Relaxed point defects in C8Lu3Nb6 (P-31m)

Each is one defect in a periodic cell, named by the atoms that it adds and removes. Nearby atoms may have rearranged, and its site needn't be the most stable one. Unless it was free, the lattice is the bulk crystal's, which may come from another functional.

One interstitial H atom (C16HLu6Nb12), relaxed in r2SCAN with the lattice free:
35
Lattice="0 0 -15.9942 -2.8038 -4.8564 -15.9942 -2.8038 4.8563 -15.9942" pbc="T T T"
Nb -5.601 0.003 -43.775
Nb -4.662 -1.618 -41.31
Nb -4.668 1.626 -41.31
C -5.601 0.003 -39.995
C -4.669 -1.618 -37.457
C -4.664 1.62 -37.457
Nb -5.601 0.003 -36.215
C -3.728 -3.227 -34.902
C -3.727 -0.005 -34.902
Lu -4.678 1.575 -33.529
C -5.601 0.003 -31.998
Lu -3.777 0.016 -30.466
Lu -3.698 3.273 -30.466
C -4.658 -1.617 -29.093
Nb -2.798 -1.616 -27.822
Nb -2.798 1.621 -27.805
C -3.735 -3.236 -26.539
C -3.732 0.005 -26.539
C -3.73 3.238 -26.539
Nb -1.866 -0.001 -25.316
C -2.798 -1.616 -24.001
C -2.798 1.621 -24.001
Nb -3.731 -3.23 -22.686
Nb -3.729 -0.001 -22.686
Nb -3.737 3.239 -22.686
C -1.863 0.005 -21.463
Nb -2.798 -1.616 -20.18
Nb -2.798 1.621 -20.196
C -0.937 -1.617 -18.908
Lu -1.818 0.016 -17.535
Lu -1.897 3.273 -17.535
H -2.798 -1.616 -16.004
Lu -0.917 1.575 -14.472
C -1.867 -3.227 -13.099
C -1.868 -0.005 -13.099
